Relaxed structures from a DFT study of the Σ19 (32-50) twin boundary in WC-type WC

They can include metastable forms and reference structures, such as a clean host or a free molecule. Learned potentials proposed many of the starting structures, and made any amorphous part.

One form of the boundary (40 C and 40 W atoms), relaxed in r2SCAN:
80
Lattice="2.8357 0 0 0 12.696 0 0 0 23.6573" pbc="T T T"
C 1.418 9.824 0.217
W 0 0.507 0.479
C 1.418 2.181 0.596
W 0 5.478 0.995
C 1.418 7.138 1.283
W 0 10.502 1.732
C 1.418 12.19 1.851
W 0 2.834 2.147
C 1.418 4.502 2.354
W 0 7.819 2.831
C 1.418 9.495 3.083
W 0 0.142 3.37
C 1.418 1.84 3.509
W 0 5.169 3.902
C 1.418 6.833 4.15
W 0 10.146 4.643
C 1.418 11.788 4.727
W 0 2.529 5.04
C 1.418 4.195 5.295
W 0 7.551 5.691
C 1.418 9.167 6.11
C 1.418 1.479 6.239
W 0 12.474 6.213
W 0 4.993 6.773
C 1.418 6.624 7.087
W 0 1.67 7.913
W 0 9.209 7.975
C 1.418 12.653 7.958
C 1.418 7.525 8.268
W 0 4.156 9.086
C 1.418 2.561 9.253
C 1.418 10.196 9.414
W 0 11.871 9.37
W 0 6.893 9.882
C 1.418 5.259 10.256
W 0 1.831 10.724
C 1.418 0.151 10.788
W 0 9.547 11.02
C 1.418 7.879 11.228
W 0 4.555 11.816
C 1.418 2.872 12.046
W 0 12.189 12.308
C 1.418 10.515 12.424
W 0 7.218 12.823
C 1.418 5.558 13.112
W 0 2.194 13.56
C 1.418 0.506 13.68
W 0 9.862 13.975
C 1.418 8.194 14.182
W 0 4.877 14.66
C 1.418 3.201 14.912
W 0 12.554 15.199
C 1.418 10.856 15.337
W 0 7.527 15.731
C 1.418 5.863 15.979
W 0 2.55 16.471
C 1.418 0.908 16.556
W 0 10.167 16.868
C 1.418 8.501 17.124
W 0 5.145 17.519
C 1.418 3.529 17.938
W 0 0.222 18.042
C 1.418 11.217 18.068
W 0 7.703 18.602
C 1.418 6.072 18.916
W 0 11.026 19.742
C 1.418 0.043 19.786
W 0 3.487 19.803
C 1.418 5.171 20.096
W 0 8.54 20.915
C 1.418 10.135 21.082
W 0 0.825 21.199
C 1.418 2.5 21.243
W 0 5.803 21.711
C 1.418 7.437 22.085
W 0 10.865 22.553
C 1.418 12.545 22.617
W 0 3.149 22.849
C 1.418 4.817 23.056
W 0 8.141 23.645

One form of the boundary (40 C and 40 W atoms), relaxed in r2SCAN:
80
Lattice="2.8357 0 0 0 12.696 0 0 0 23.4467" pbc="T T T"
C 0.709 11.725 0.047
W 2.127 2.388 0.322
C 0.709 4.062 0.511
W 2.127 7.39 1.075
C 0.709 9.053 1.297
C 0.709 1.364 1.645
W 2.127 12.384 1.555
W 2.127 4.742 2.051
C 0.709 6.406 2.426
W 2.127 9.7 2.875
C 0.709 11.376 2.956
W 2.127 2.02 3.179
C 0.709 3.703 3.32
W 2.127 7.08 4.085
C 0.709 8.688 4.111
C 0.709 0.953 4.279
W 2.127 12.078 4.443
W 2.127 4.39 4.79
C 0.709 5.882 5.264
W 0.709 2.081 5.985
W 0.709 9.62 6.092
C 2.127 0.483 6.224
C 2.127 8.078 6.451
W 0.709 4.651 7.114
C 2.127 3.029 7.335
C 2.127 10.622 7.532
W 0.709 12.335 7.484
W 0.709 7.353 7.935
C 2.127 5.704 8.322
W 0.709 2.299 8.813
C 2.127 0.617 8.909
W 0.709 9.979 9.137
C 2.127 8.322 9.32
W 0.709 4.991 9.905
C 2.127 3.326 10.134
W 0.709 12.646 10.406
C 2.127 10.971 10.512
W 0.709 7.643 10.902
C 2.127 5.986 11.219
W 0.709 2.648 11.656
C 2.127 0.971 11.77
W 0.709 10.308 12.045
C 2.127 8.634 12.234
W 0.709 5.306 12.799
C 2.127 3.643 13.021
W 0.709 0.312 13.279
C 2.127 11.332 13.368
W 0.709 7.954 13.774
C 2.127 6.29 14.149
W 0.709 2.996 14.598
C 2.127 1.32 14.679
W 0.709 10.676 14.902
C 2.127 8.993 15.043
C 2.127 4.008 15.835
W 0.709 5.616 15.808
C 2.127 11.743 16.003
W 0.709 0.618 16.166
W 0.709 8.306 16.513
C 2.127 6.814 16.987
W 2.127 10.615 17.708
W 2.127 3.076 17.816
C 0.709 12.213 17.948
C 0.709 4.618 18.174
W 2.127 8.045 18.837
C 0.709 9.667 19.058
W 2.127 0.361 19.207
C 0.709 2.074 19.256
W 2.127 5.343 19.658
C 0.709 6.992 20.045
W 2.127 10.397 20.536
C 0.709 12.079 20.633
W 2.127 2.717 20.86
C 0.709 4.374 21.043
W 2.127 7.705 21.629
C 0.709 9.37 21.857
W 2.127 0.05 22.13
C 0.709 1.725 22.236
W 2.127 5.053 22.625
C 0.709 6.71 22.943
W 2.127 10.048 23.379

One form of the boundary (42 C and 42 W atoms), relaxed in r2SCAN:
84
Lattice="2.8357 0 0 0 12.696 0 0 0 24.867" pbc="T T T"
W 2.127 10.852 0.24
C 0.709 12.525 0.349
W 2.127 3.148 0.78
C 0.709 4.807 1.068
W 2.127 8.164 1.493
C 0.709 9.841 1.608
W 2.127 0.49 1.881
C 0.709 2.162 2.12
W 2.127 5.487 2.625
C 0.709 7.166 2.862
W 2.127 10.509 3.123
C 0.709 12.18 3.218
W 2.127 2.788 3.697
C 0.709 4.45 3.95
W 2.127 7.842 4.433
C 0.709 9.592 4.563
W 2.127 0.119 4.728
C 0.709 1.679 4.876
W 2.127 5.149 5.491
C 0.709 6.869 5.674
W 2.127 10.504 5.987
W 0.709 1.467 6.908
C 2.127 12.454 6.972
W 0.709 8.481 7.346
C 2.127 5.628 7.426
C 2.127 6.979 7.891
W 0.709 4.025 8.134
C 2.127 2.334 8.253
W 0.709 11.615 8.452
C 2.127 9.818 8.592
W 0.709 6.52 9.399
C 2.127 4.848 9.608
W 0.709 1.557 9.778
C 2.127 12.569 9.866
W 0.709 9.22 10.25
C 2.127 7.573 10.641
W 0.709 4.181 11.074
C 2.127 2.518 11.164
W 0.709 11.877 11.412
C 2.127 10.209 11.618
W 0.709 6.887 12.184
C 2.127 5.209 12.405
W 0.709 1.844 12.674
C 2.127 0.171 12.783
W 0.709 9.548 13.213
C 2.127 7.889 13.502
W 0.709 4.532 13.926
C 2.127 2.855 14.041
W 0.709 12.206 14.314
C 2.127 10.534 14.554
W 0.709 7.209 15.058
C 2.127 5.53 15.295
W 0.709 2.187 15.556
C 2.127 0.516 15.651
W 0.709 9.908 16.13
C 2.127 8.246 16.384
W 0.709 4.854 16.866
C 2.127 3.104 16.996
W 0.709 12.577 17.162
C 2.127 11.017 17.31
W 0.709 7.547 17.924
C 2.127 5.827 18.107
W 0.709 2.192 18.42
W 2.127 11.229 19.342
C 0.709 0.242 19.405
W 2.127 4.215 19.78
C 0.709 7.068 19.86
C 0.709 5.717 20.325
W 2.127 8.671 20.567
C 0.709 10.362 20.686
W 2.127 1.081 20.886
C 0.709 2.878 21.026
W 2.127 6.176 21.833
C 0.709 7.848 22.041
W 2.127 11.139 22.212
C 0.709 0.127 22.3
W 2.127 3.476 22.684
C 0.709 5.123 23.074
W 2.127 8.515 23.507
C 0.709 10.178 23.598
W 2.127 0.819 23.846
C 0.709 2.487 24.051
W 2.127 5.809 24.618
C 0.709 7.487 24.839

One form of the boundary (86 C and 86 W atoms), relaxed in r2SCAN:
172
Lattice="5.6714 0 0 2.8357 12.696 0 0 0 25.4562" pbc="T T T"
W 2.126 0.923 0.179
W 4.962 0.924 0.179
C 0.709 2.591 0.391
C 3.544 2.593 0.393
W 2.126 5.952 0.836
W 4.962 5.951 0.837
C 3.543 7.623 1.039
C 6.381 7.627 1.037
W 4.962 10.945 1.373
W 7.798 10.944 1.372
C 3.544 12.614 1.522
C 6.38 12.614 1.521
W 2.128 3.271 1.928
W 4.96 3.27 1.927
C 3.543 4.952 2.177
C 6.38 4.954 2.169
W 2.128 8.286 2.592
W 4.96 8.285 2.593
C 3.545 9.945 2.745
C 6.379 9.949 2.744
W 2.128 0.592 3.044
W 4.96 0.592 3.044
C 0.709 2.254 3.219
C 3.544 2.258 3.243
W 2.132 5.612 3.721
W 4.956 5.611 3.721
C 3.544 7.273 4.034
C 6.38 7.314 3.953
W 4.96 10.602 4.303
W 7.8 10.602 4.303
C 3.544 12.294 4.386
C 6.38 12.299 4.401
W 2.101 2.924 4.752
W 4.987 2.923 4.75
C 6.38 4.613 4.943
C 3.544 4.509 5.026
C 3.544 9.545 5.503
C 6.38 9.555 5.508
W 2.11 7.929 5.594
W 4.979 7.929 5.594
C 6.382 5.714 5.796
W 2.108 0.35 5.865
W 4.98 0.349 5.864
C 0.708 1.897 6.112
C 3.544 1.85 6.1
W 3.55 3.687 6.942
W 6.381 10.904 7.146
W 3.545 10.909 7.153
C 2.132 9.336 7.47
C 4.958 9.335 7.469
W 6.382 6.203 7.75
W 3.545 6.23 7.773
C 2.142 4.616 8.004
C 4.951 4.616 8.008
W 0.709 1.043 8.253
W 3.545 1.041 8.267
C 4.961 12.087 8.46
C 7.8 12.088 8.46
W 6.381 8.748 8.922
W 3.545 8.756 8.943
C 2.136 7.106 9.147
C 4.954 7.106 9.147
W 6.381 3.795 9.432
C 2.105 2.081 9.601
C 4.985 2.082 9.601
W 3.545 3.784 9.565
W 3.545 11.432 10.03
W 6.381 11.43 10.03
C 4.965 9.767 10.271
C 7.797 9.768 10.271
W 3.545 6.418 10.688
W 6.381 6.415 10.686
C 2.107 4.749 10.861
C 4.983 4.749 10.861
W 0.709 1.414 11.178
W 3.545 1.413 11.176
C 4.963 12.443 11.365
C 7.799 12.444 11.364
W 3.545 9.091 11.799
W 6.381 9.089 11.796
C 2.128 7.415 12.021
C 4.963 7.414 12.024
W 3.545 4.077 12.404
W 6.381 4.077 12.398
C 2.127 2.407 12.554
C 4.964 2.408 12.553
W 3.545 11.772 12.907
W 6.381 11.773 12.907
C 4.963 10.103 13.121
C 7.798 10.105 13.12
W 3.545 6.745 13.565
W 6.381 6.744 13.564
C 2.126 5.069 13.765
C 4.964 5.073 13.767
W 0.709 1.752 14.1
W 3.545 1.751 14.101
C 2.127 0.082 14.249
C 4.963 0.082 14.25
W 3.547 9.426 14.655
W 6.379 9.425 14.657
C 2.127 7.742 14.897
C 4.964 7.744 14.906
W 3.547 4.411 15.321
W 6.379 4.41 15.32
C 2.128 2.747 15.472
C 4.962 2.751 15.474
W 3.547 12.104 15.772
W 6.379 12.104 15.772
C 7.798 10.442 15.947
C 4.963 10.438 15.972
W 3.551 7.085 16.449
W 6.375 7.084 16.449
C 2.127 5.382 16.681
C 4.963 5.423 16.762
W 0.707 2.094 17.031
W 3.547 2.094 17.031
C 2.127 0.397 17.129
C 4.963 0.402 17.114
W 3.52 9.773 17.479
W 6.406 9.772 17.48
C 2.127 8.083 17.671
C 4.964 8.187 17.755
C 2.127 3.141 18.236
C 4.963 3.151 18.231
W 3.528 4.767 18.322
W 6.397 4.767 18.322
C 2.125 6.982 18.525
W 3.527 12.347 18.592
W 6.399 12.346 18.593
C 4.963 10.846 18.828
C 7.799 10.799 18.841
W 4.957 9.009 19.67
W 2.126 1.792 19.874
W 4.962 1.787 19.881
C 3.549 3.361 20.198
C 6.376 3.36 20.198
W 2.125 6.493 20.478
W 4.962 6.466 20.501
C 3.556 8.08 20.736
C 6.365 8.08 20.733
W 4.962 11.655 20.995
W 7.798 11.653 20.981
C 0.707 0.608 21.188
C 3.546 0.609 21.188
W 2.126 3.948 21.65
W 4.962 3.94 21.672
C 3.553 5.59 21.875
C 6.371 5.59 21.875
W 2.126 8.901 22.16
W 4.962 8.912 22.293
C 3.522 10.614 22.329
C 6.402 10.615 22.329
W 2.126 1.266 22.758
W 4.962 1.264 22.758
C 0.71 2.928 22.999
C 3.542 2.929 23
W 2.126 6.281 23.414
W 4.962 6.278 23.416
C 3.524 7.947 23.589
C 6.4 7.947 23.589
W 4.962 11.283 23.904
W 7.798 11.282 23.906
C 0.708 0.252 24.092
C 3.544 0.253 24.093
W 2.126 3.607 24.525
W 4.962 3.605 24.527
C 6.379 5.281 24.749
C 3.545 5.282 24.752
W 2.126 8.619 25.126
W 4.962 8.619 25.132
C 3.544 10.288 25.281
C 6.38 10.289 25.283

The cleaved cell (40 C and 40 W atoms, net moment 0.6 μB), relaxed in r2SCAN:
80
Lattice="2.8357 0 0 0 12.696 0 0 0 36.4467" pbc="T T F"
W 0.712 1.974 6.93
C 2.13 0.523 7.135
W 0.712 9.569 7.457
C 2.13 8.131 7.689
W 0.712 4.58 8.037
C 2.13 3.012 8.228
W 0.712 12.361 8.496
C 2.13 10.689 8.672
W 0.712 7.299 9.075
C 2.13 5.63 9.299
W 0.712 2.309 9.742
C 2.13 0.637 9.89
W 0.712 9.991 10.227
C 2.13 8.309 10.43
W 0.712 4.969 10.878
C 2.13 3.31 11.096
W 0.712 12.662 11.413
C 2.13 10.992 11.571
W 0.712 7.629 11.962
C 2.13 5.962 12.224
W 0.712 2.648 12.636
C 2.13 0.98 12.772
W 0.712 10.317 13.096
C 2.13 8.638 13.283
W 0.712 5.299 13.801
C 2.13 3.639 14.012
W 0.712 0.323 14.293
C 2.13 11.347 14.405
W 0.712 7.951 14.812
C 2.13 6.285 15.164
W 0.712 3.001 15.599
C 2.13 1.328 15.693
W 0.712 10.686 15.937
C 2.13 9.001 16.077
C 2.13 4.003 16.849
W 0.712 5.611 16.821
C 2.13 11.758 17.033
W 0.712 0.633 17.189
W 0.712 8.307 17.539
C 2.13 6.813 17.999
W 2.13 10.622 18.73
W 2.13 3.071 18.856
C 0.712 12.22 18.974
C 0.712 4.61 19.211
W 2.13 8.039 19.855
C 0.712 9.666 20.072
W 2.13 0.366 20.24
C 0.712 2.076 20.298
W 2.13 5.332 20.696
C 0.712 6.983 21.06
W 2.13 10.403 21.549
C 0.712 12.086 21.664
W 2.13 2.713 21.915
C 0.712 4.366 22.09
W 2.13 7.701 22.631
C 0.712 9.371 22.859
W 2.13 0.06 23.168
C 0.712 1.73 23.303
W 2.13 5.037 23.676
C 0.712 6.693 23.939
W 2.13 10.064 24.373
C 0.712 11.745 24.528
W 2.13 2.39 24.856
C 0.712 4.053 25.034
W 2.13 7.377 25.488
C 0.712 9.053 25.702
W 2.13 12.409 26.057
C 0.712 1.393 26.211
W 2.13 4.711 26.592
C 0.712 6.375 26.813
W 2.13 9.708 27.26
C 0.712 11.393 27.426
W 2.13 2.053 27.767
C 0.712 3.705 27.95
W 2.13 7.068 28.364
C 0.712 8.639 28.4
W 2.13 12.201 28.86
C 0.712 0.959 28.953
W 2.13 4.479 29.416
C 0.712 5.919 29.517
